Relaxed structures: Cmcm ZrSi2(010) on Fm-3m NaBr(100)

5 cells of ZrSi2(010) on 4 of NaBr(100), with [201] along [011]; the film is strained by +1.7% and +1.2% in the plane and −0.8% along its normal. The learned potential PET-MAD placed the film on the substrate, for up to three pairs of terminations. DFT then relaxed up to 6 Å on each side of the interface, with the rest of the substrate held and the rest of the film rigid, and the same atoms of each slab alone.

The interface (28 Br, 28 Na, 40 Si and 20 Zr atoms), relaxed in r2SCAN+rVV10:
116
Lattice="8.3299 0 0 0 8.3299 0 0 0 48" pbc="T T F"
Br 2.084 2.077 7.446
Br 6.249 2.077 7.446
Br 2.084 6.242 7.446
Br 6.249 6.242 7.446
Na 0.003 4.162 7.575
Na 4.168 4.162 7.575
Na 0.003 8.327 7.575
Na 4.168 8.327 7.575
Na 2.091 2.085 10.437
Na 6.256 2.085 10.437
Na 2.091 6.25 10.437
Na 6.256 6.25 10.437
Br 0 4.162 10.474
Br 4.165 4.162 10.474
Br 0 8.327 10.474
Br 4.165 8.327 10.474
Na 0 0 13.407
Na 4.165 0 13.407
Br 2.083 2.083 13.407
Br 6.247 2.083 13.407
Na 0 4.165 13.407
Na 4.165 4.165 13.407
Br 2.083 6.247 13.407
Br 6.247 6.247 13.407
Br 0 0 16.352
Br 4.165 0 16.352
Na 2.083 2.083 16.352
Na 6.247 2.083 16.352
Br 0 4.165 16.352
Br 4.165 4.165 16.352
Na 2.083 6.247 16.352
Na 6.247 6.247 16.352
Na 0 0 19.297
Na 4.165 0 19.297
Br 2.083 2.083 19.297
Br 6.247 2.083 19.297
Na 0 4.165 19.297
Na 4.165 4.165 19.297
Br 2.083 6.247 19.297
Br 6.247 6.247 19.297
Br 0.008 0 22.234
Na 2.098 2.058 22.237
Na 6.231 2.075 22.243
Br 0.008 4.168 22.231
Na 2.124 6.259 22.25
Na 6.241 6.274 22.243
Br 4.175 0.006 22.271
Br 4.173 4.162 22.256
Na 8.326 4.207 25.055
Na 0.013 0.013 25.151
Br 1.983 1.951 25.223
Br 6.13 2.171 25.226
Na 4.133 4.112 25.215
Br 2.265 6.177 25.225
Br 6.37 6.4 25.227
Na 4.198 0.005 25.335
Zr 1.77 0.843 28.104
Zr 6.733 7.397 28.113
Zr 5.159 2.459 28.178
Zr 3.356 5.796 28.204
Zr 0.099 4.115 28.443
Si 4.254 8.295 28.538
Si 7.61 1.572 28.585
Si 0.896 6.665 28.609
Si 2.642 3.304 28.66
Si 5.881 4.938 28.684
Si 3.437 1.611 30.233
Si 5.074 6.638 30.241
Si 0.089 8.292 30.237
Si 6.746 3.268 30.328
Si 1.769 4.971 30.332
Zr 5.918 0.78 31.12
Zr 0.939 2.438 31.143
Zr 4.257 4.121 31.135
Zr 7.573 5.807 31.142
Zr 2.592 7.468 31.121
Si 1.755 0.79 33.24
Si 7.589 1.624 33.244
Si 5.087 2.456 33.24
Si 2.591 3.29 33.244
Si 0.089 4.122 33.24
Si 5.923 4.956 33.244
Si 3.421 5.788 33.24
Si 0.925 6.622 33.244
Si 6.753 7.454 33.24
Si 4.257 8.288 33.244
Zr 3.421 1.625 35.368
Zr 6.753 3.291 35.368
Zr 1.756 4.957 35.368
Zr 5.088 6.623 35.368
Zr 0.089 8.289 35.368
Si 5.921 0.79 36.148
Si 0.923 2.456 36.148
Si 4.255 4.122 36.148
Si 7.587 5.788 36.148
Si 2.59 7.454 36.148
Si 1.757 0.791 37.698
Si 5.089 2.457 37.698
Si 0.091 4.123 37.698
Si 3.423 5.789 37.698
Si 6.755 7.455 37.698
Zr 7.587 1.622 38.423
Zr 2.589 3.288 38.423
Zr 5.921 4.954 38.423
Zr 0.923 6.62 38.423
Zr 4.255 8.286 38.423
Si 5.923 0.782 40.577
Si 3.42 1.627 40.576
Si 0.925 2.448 40.577
Si 6.752 3.293 40.576
Si 4.257 4.114 40.577
Si 1.754 4.959 40.576
Si 7.589 5.78 40.577
Si 5.086 6.625 40.576
Si 2.591 7.446 40.577
Si 0.088 8.291 40.576

The strained slab of Cmcm ZrSi2(010) alone (40 Si and 20 Zr atoms), relaxed in r2SCAN+rVV10:
60
Lattice="8.3299 0 0 0 8.3299 0 0 0 25.6" pbc="T T F"
Zr 1.769 0.798 6.616
Zr 5.101 2.464 6.616
Zr 0.103 4.13 6.616
Zr 3.435 5.796 6.616
Zr 6.767 7.462 6.616
Si 7.6 1.631 6.959
Si 2.602 3.297 6.959
Si 5.934 4.963 6.959
Si 0.936 6.629 6.959
Si 4.268 8.295 6.959
Si 3.436 1.631 8.65
Si 6.768 3.297 8.65
Si 1.77 4.963 8.65
Si 5.102 6.628 8.65
Si 0.104 8.294 8.65
Zr 5.935 0.798 9.522
Zr 0.937 2.464 9.522
Zr 4.269 4.13 9.522
Zr 7.601 5.796 9.522
Zr 2.603 7.462 9.522
Si 1.769 0.796 11.626
Si 7.603 1.63 11.63
Si 5.101 2.462 11.626
Si 2.605 3.296 11.63
Si 0.103 4.128 11.626
Si 5.937 4.962 11.63
Si 3.435 5.794 11.626
Si 0.939 6.628 11.63
Si 6.767 7.46 11.626
Si 4.271 8.294 11.63
Zr 3.435 1.631 13.753
Zr 6.767 3.297 13.753
Zr 1.769 4.963 13.753
Zr 5.101 6.629 13.753
Zr 0.103 8.295 13.753
Si 5.935 0.796 14.534
Si 0.937 2.462 14.534
Si 4.269 4.128 14.534
Si 7.601 5.794 14.534
Si 2.603 7.46 14.534
Si 1.771 0.797 16.083
Si 5.103 2.463 16.083
Si 0.105 4.129 16.083
Si 3.437 5.795 16.083
Si 6.769 7.461 16.083
Zr 7.601 1.628 16.809
Zr 2.603 3.294 16.809
Zr 5.935 4.96 16.809
Zr 0.937 6.626 16.809
Zr 4.269 8.292 16.809
Si 5.936 0.788 18.963
Si 3.434 1.633 18.962
Si 0.939 2.454 18.963
Si 6.766 3.299 18.962
Si 4.271 4.12 18.963
Si 1.768 4.965 18.962
Si 7.602 5.786 18.963
Si 5.1 6.631 18.962
Si 2.604 7.452 18.963
Si 0.102 8.297 18.962

The interface (28 Br, 28 Na, 40 Si and 20 Zr atoms), relaxed in r2SCAN+rVV10:
116
Lattice="8.3299 0 0 0 8.3299 0 0 0 48" pbc="T T F"
Br 2.084 2.077 7.334
Br 6.249 2.077 7.334
Br 2.084 6.242 7.334
Br 6.249 6.242 7.334
Na 0.003 4.162 7.463
Na 4.168 4.162 7.463
Na 0.003 8.327 7.463
Na 4.168 8.327 7.463
Na 2.091 2.085 10.325
Na 6.256 2.085 10.325
Na 2.091 6.25 10.325
Na 6.256 6.25 10.325
Br 0 4.162 10.362
Br 4.165 4.162 10.362
Br 0 8.327 10.362
Br 4.165 8.327 10.362
Na 0 0 13.294
Na 4.165 0 13.294
Br 2.083 2.083 13.294
Br 6.247 2.083 13.294
Na 0 4.165 13.294
Na 4.165 4.165 13.294
Br 2.083 6.247 13.294
Br 6.247 6.247 13.294
Br 0 0 16.239
Br 4.165 0 16.239
Na 2.083 2.083 16.239
Na 6.247 2.083 16.239
Br 0 4.165 16.239
Br 4.165 4.165 16.239
Na 2.083 6.247 16.239
Na 6.247 6.247 16.239
Na 0 0 19.185
Na 4.165 0 19.185
Br 2.083 2.083 19.185
Br 6.247 2.083 19.185
Na 0 4.165 19.185
Na 4.165 4.165 19.185
Br 2.083 6.247 19.185
Br 6.247 6.247 19.185
Br 4.144 0 22.122
Na 2.063 2.096 22.089
Na 6.242 2.077 22.096
Br 4.163 4.17 22.116
Br 8.305 4.191 22.118
Na 2.082 6.235 22.129
Na 6.219 6.263 22.135
Br 8.325 8.311 22.115
Br 2.044 2.08 24.988
Br 6.254 2.101 24.985
Na 8.302 8.307 25.038
Na 4.126 0.028 25.078
Na 4.16 4.139 25.066
Na 8.306 4.204 25.052
Br 2.089 6.186 25.104
Br 6.18 6.317 25.162
Si 1.58 2.778 28.143
Si 6.608 1.109 28.187
Si 4.933 4.423 28.264
Si 8.263 6.11 28.288
Si 3.25 7.796 28.252
Zr 5.751 6.932 28.649
Zr 0.764 0.278 28.729
Zr 4.092 1.946 28.698
Zr 7.422 3.614 28.72
Zr 2.44 5.284 28.662
Si 4.936 0.274 30.79
Si 2.429 1.123 30.809
Si 8.257 1.948 30.809
Si 5.756 2.768 30.808
Si 3.247 3.615 30.793
Si 0.77 4.446 30.797
Si 6.594 5.281 30.798
Si 4.094 6.112 30.791
Si 1.594 6.94 30.801
Si 7.414 7.773 30.798
Zr 6.591 1.113 32.926
Zr 1.593 2.779 32.926
Zr 4.925 4.445 32.926
Zr 8.257 6.111 32.926
Zr 3.259 7.777 32.926
Si 0.761 0.279 33.706
Si 4.093 1.944 33.706
Si 7.425 3.611 33.706
Si 2.427 5.277 33.706
Si 5.759 6.942 33.706
Si 4.928 0.28 35.24
Si 8.26 1.946 35.24
Si 3.263 3.612 35.24
Si 6.595 5.278 35.24
Si 1.597 6.944 35.24
Zr 2.428 1.113 36.022
Zr 5.76 2.779 36.022
Zr 0.762 4.445 36.022
Zr 4.094 6.111 36.022
Zr 7.426 7.777 36.022
Si 0.762 0.284 38.169
Si 6.594 1.114 38.164
Si 4.094 1.95 38.169
Si 1.596 2.78 38.164
Si 7.426 3.616 38.169
Si 4.928 4.446 38.164
Si 2.428 5.282 38.169
Si 8.26 6.112 38.164
Si 5.76 6.948 38.169
Si 3.262 7.777 38.164
Zr 4.924 0.28 40.275
Zr 8.256 1.946 40.275
Zr 3.258 3.611 40.275
Zr 6.59 5.277 40.275
Zr 1.592 6.943 40.275
Si 2.425 1.112 40.796
Si 5.757 2.778 40.796
Si 0.759 4.444 40.796
Si 4.091 6.11 40.796
Si 7.423 7.776 40.796

The strained slab of Cmcm ZrSi2(010) alone (40 Si and 20 Zr atoms), relaxed in r2SCAN+rVV10:
60
Lattice="8.3299 0 0 0 8.3299 0 0 0 25.92" pbc="T T F"
Si 6.582 1.117 6.748
Si 1.584 2.784 6.747
Si 4.916 4.449 6.746
Si 8.248 6.115 6.749
Si 3.249 7.782 6.746
Zr 0.751 0.284 7.235
Zr 4.083 1.951 7.235
Zr 7.414 3.617 7.235
Zr 2.417 5.283 7.235
Zr 5.748 6.949 7.235
Si 4.916 0.285 9.338
Si 2.417 1.118 9.339
Si 8.248 1.951 9.338
Si 5.749 2.784 9.339
Si 3.25 3.618 9.338
Si 0.751 4.45 9.339
Si 6.582 5.283 9.338
Si 4.083 6.116 9.339
Si 1.584 6.95 9.338
Si 7.415 7.781 9.339
Zr 6.582 1.118 11.467
Zr 1.584 2.784 11.467
Zr 4.916 4.45 11.467
Zr 8.248 6.116 11.467
Zr 3.25 7.782 11.467
Si 0.752 0.283 12.247
Si 4.084 1.95 12.247
Si 7.416 3.615 12.247
Si 2.418 5.282 12.247
Si 5.75 6.947 12.247
Si 4.919 0.285 13.781
Si 8.251 1.951 13.781
Si 3.253 3.617 13.781
Si 6.585 5.283 13.781
Si 1.587 6.949 13.781
Zr 2.419 1.118 14.562
Zr 5.751 2.784 14.562
Zr 0.753 4.45 14.562
Zr 4.085 6.116 14.562
Zr 7.417 7.782 14.562
Si 0.753 0.289 16.709
Si 6.585 1.119 16.705
Si 4.085 1.955 16.709
Si 1.587 2.785 16.705
Si 7.417 3.621 16.709
Si 4.919 4.451 16.705
Si 2.419 5.287 16.709
Si 8.251 6.117 16.705
Si 5.751 6.953 16.709
Si 3.253 7.782 16.705
Zr 4.915 0.285 18.815
Zr 8.247 1.95 18.815
Zr 3.249 3.616 18.815
Zr 6.581 5.282 18.815
Zr 1.583 6.949 18.815
Si 2.416 1.117 19.337
Si 5.748 2.783 19.337
Si 0.75 4.449 19.337
Si 4.082 6.115 19.337
Si 7.414 7.781 19.337

The interface (28 Br, 28 Na, 40 Si and 20 Zr atoms), relaxed in r2SCAN+rVV10:
116
Lattice="8.3299 0 0 0 8.3299 0 0 0 48" pbc="T T F"
Br 2.084 2.077 7.338
Br 6.249 2.077 7.338
Br 2.084 6.242 7.338
Br 6.249 6.242 7.338
Na 0.003 4.162 7.467
Na 4.168 4.162 7.467
Na 0.003 8.327 7.467
Na 4.168 8.327 7.467
Na 2.091 2.085 10.329
Na 6.256 2.085 10.329
Na 2.091 6.25 10.329
Na 6.256 6.25 10.329
Br 0 4.162 10.366
Br 4.165 4.162 10.366
Br 0 8.327 10.366
Br 4.165 8.327 10.366
Na 0 0 13.299
Na 4.165 0 13.299
Br 2.083 2.083 13.299
Br 6.247 2.083 13.299
Na 0 4.165 13.299
Na 4.165 4.165 13.299
Br 2.083 6.247 13.299
Br 6.247 6.247 13.299
Br 0 0 16.244
Br 4.165 0 16.244
Na 2.083 2.083 16.244
Na 6.247 2.083 16.244
Br 0 4.165 16.244
Br 4.165 4.165 16.244
Na 2.083 6.247 16.244
Na 6.247 6.247 16.244
Na 0 0 19.189
Na 4.165 0 19.189
Br 2.083 2.083 19.189
Br 6.247 2.083 19.189
Na 0 4.165 19.189
Na 4.165 4.165 19.189
Br 2.083 6.247 19.189
Br 6.247 6.247 19.189
Br 0.002 0 22.134
Br 4.168 -0.001 22.109
Na 2.086 2.08 22.125
Na 6.252 2.083 22.129
Br 0.002 4.165 22.114
Br 4.168 4.165 22.131
Na 2.083 6.246 22.129
Na 6.249 6.249 22.128
Na 4.167 0 25.004
Na 0.003 4.165 25.017
Na 0.004 0 25.087
Br 2.108 2.046 25.058
Br 6.273 2.107 25.073
Na 4.168 4.165 25.069
Br 2.062 6.222 25.072
Br 6.229 6.284 25.066
Si 4.727 2.492 28.301
Si 2.541 3.588 28.301
Si 0.016 4.149 28.285
Si 5.831 4.716 28.308
Si 3.642 5.817 28.3
Si 4.186 8.324 28.359
Si 1.607 0.494 28.466
Si 7.845 1.596 28.469
Si 0.539 6.715 28.471
Si 6.778 7.817 28.461
Zr 3.316 1.633 30.527
Zr 6.717 3.294 30.507
Zr 1.66 5.014 30.501
Zr 5.06 6.675 30.521
Zr 0.024 8.32 30.749
Si 4.189 4.154 31.19
Si 5.83 0.831 31.279
Si 0.865 2.51 31.279
Si 7.512 5.799 31.278
Si 2.547 7.477 31.279
Si 1.69 0.822 32.822
Si 5.022 2.488 32.822
Si 0.024 4.154 32.822
Si 3.356 5.82 32.822
Si 6.688 7.486 32.822
Zr 7.52 1.655 33.603
Zr 2.522 3.321 33.603
Zr 5.854 4.987 33.603
Zr 0.856 6.653 33.603
Zr 4.188 8.319 33.603
Si 5.854 0.822 35.73
Si 3.352 1.653 35.726
Si 0.856 2.487 35.73
Si 6.684 3.32 35.726
Si 4.188 4.153 35.73
Si 1.686 4.985 35.726
Si 7.52 5.819 35.73
Si 5.018 6.652 35.726
Si 2.522 7.485 35.73
Si 0.02 8.318 35.726
Zr 1.687 0.823 37.828
Zr 5.019 2.489 37.828
Zr 0.021 4.155 37.828
Zr 3.353 5.821 37.828
Zr 6.685 7.487 37.828
Si 7.519 1.655 38.711
Si 2.521 3.321 38.711
Si 5.853 4.987 38.711
Si 0.855 6.653 38.711
Si 4.187 8.319 38.711
Si 3.349 1.656 40.4
Si 6.681 3.322 40.4
Si 1.683 4.988 40.4
Si 5.015 6.654 40.4
Si 0.017 8.32 40.4
Zr 5.848 0.823 40.718
Zr 0.85 2.489 40.718
Zr 4.182 4.155 40.718
Zr 7.514 5.821 40.718
Zr 2.516 7.487 40.718

The strained slab of Cmcm ZrSi2(010) alone (40 Si and 20 Zr atoms), relaxed in r2SCAN+rVV10:
60
Lattice="8.3299 0 0 0 8.3299 0 0 0 25.6" pbc="T T F"
Si 1.688 0.823 6.641
Si 7.518 1.656 6.622
Si 5.02 2.489 6.641
Si 2.52 3.322 6.622
Si 0.022 4.155 6.641
Si 5.852 4.988 6.622
Si 3.354 5.821 6.641
Si 0.854 6.654 6.622
Si 6.686 7.487 6.641
Si 4.186 8.319 6.622
Zr 3.354 1.655 8.827
Zr 6.686 3.321 8.827
Zr 1.688 4.987 8.827
Zr 5.02 6.654 8.827
Zr 0.022 8.319 8.827
Si 5.853 0.823 9.501
Si 0.855 2.489 9.501
Si 4.186 4.155 9.501
Si 7.518 5.821 9.501
Si 2.521 7.487 9.501
Si 1.688 0.823 11.067
Si 5.02 2.488 11.067
Si 0.022 4.154 11.067
Si 3.354 5.82 11.067
Si 6.686 7.486 11.067
Zr 7.518 1.656 11.848
Zr 2.52 3.322 11.848
Zr 5.852 4.988 11.848
Zr 0.854 6.654 11.848
Zr 4.186 8.32 11.848
Si 5.852 0.822 13.974
Si 3.35 1.654 13.97
Si 0.854 2.488 13.974
Si 6.682 3.32 13.97
Si 4.186 4.154 13.974
Si 1.684 4.986 13.97
Si 7.518 5.82 13.974
Si 5.016 6.652 13.97
Si 2.52 7.486 13.974
Si 0.018 8.318 13.97
Zr 1.685 0.824 16.073
Zr 5.017 2.49 16.073
Zr 0.019 4.156 16.073
Zr 3.351 5.822 16.073
Zr 6.683 7.488 16.073
Si 7.517 1.655 16.956
Si 2.519 3.321 16.956
Si 5.851 4.987 16.956
Si 0.853 6.653 16.956
Si 4.185 8.319 16.956
Si 3.347 1.656 18.644
Si 6.679 3.322 18.644
Si 1.681 4.988 18.644
Si 5.013 6.654 18.644
Si 0.015 8.32 18.644
Zr 5.846 0.823 18.962
Zr 0.848 2.489 18.962
Zr 4.18 4.155 18.962
Zr 7.512 5.821 18.962
Zr 2.514 7.487 18.962
